Relaxed crystal structures

Fe3Co4As (Im-3m), relaxed in r2SCAN:
{"group": "Im-3m", "cell": {"a": 5.715}, "sites": [["As", "2a", 0, 0, 0], ["Fe", "6b", 0, 0.5, 0.5], ["Co", "8c", 0.25, 0.25, 0.25]]}

Fe4Co3As (Im-3m), relaxed in r2SCAN:
{"group": "Im-3m", "cell": {"a": 5.729}, "sites": [["As", "2a", 0, 0, 0], ["Co", "6b", 0, 0.5, 0.5], ["Fe", "8c", 0.25, 0.25, 0.25]]}

Fe2Co4AlAs (P4/mmm), relaxed in r2SCAN:
{"group": "P4/mmm", "cell": {"a": 4.032, "c": 5.723}, "sites": [["As", "1a", 0, 0, 0], ["Al", "1d", 0.5, 0.5, 0.5], ["Fe", "1b", 0, 0, 0.5], ["Fe", "1c", 0.5, 0.5, 0], ["Co", "4i", 0, 0.5, 0.247]]}

Fe2Co4ZnAs (P4/mmm), relaxed in r2SCAN:
{"group": "P4/mmm", "cell": {"a": 4.022, "c": 5.663}, "sites": [["As", "1a", 0, 0, 0], ["Zn", "1d", 0.5, 0.5, 0.5], ["Fe", "1b", 0, 0, 0.5], ["Fe", "1c", 0.5, 0.5, 0], ["Co", "4i", 0, 0.5, 0.2446]]}

Fe2Co4BeAs (P4/mmm), relaxed in r2SCAN:
{"group": "P4/mmm", "cell": {"a": 3.953, "c": 5.556}, "sites": [["As", "1a", 0, 0, 0], ["Be", "1d", 0.5, 0.5, 0.5], ["Fe", "1b", 0, 0, 0.5], ["Fe", "1c", 0.5, 0.5, 0], ["Co", "4i", 0, 0.5, 0.2554]]}

Fe3Co3RhAs (R-3m), relaxed in r2SCAN:
{"group": "R-3m", "cell": {"a": 8.25, "c": 4.997}, "sites": [["As", "3a", 0, 0, 0], ["Rh", "3b", 0, 0, 0.5], ["Fe", "9e", 0.5, 0, 0], ["Co", "9d", 0.5, 0, 0.5]]}
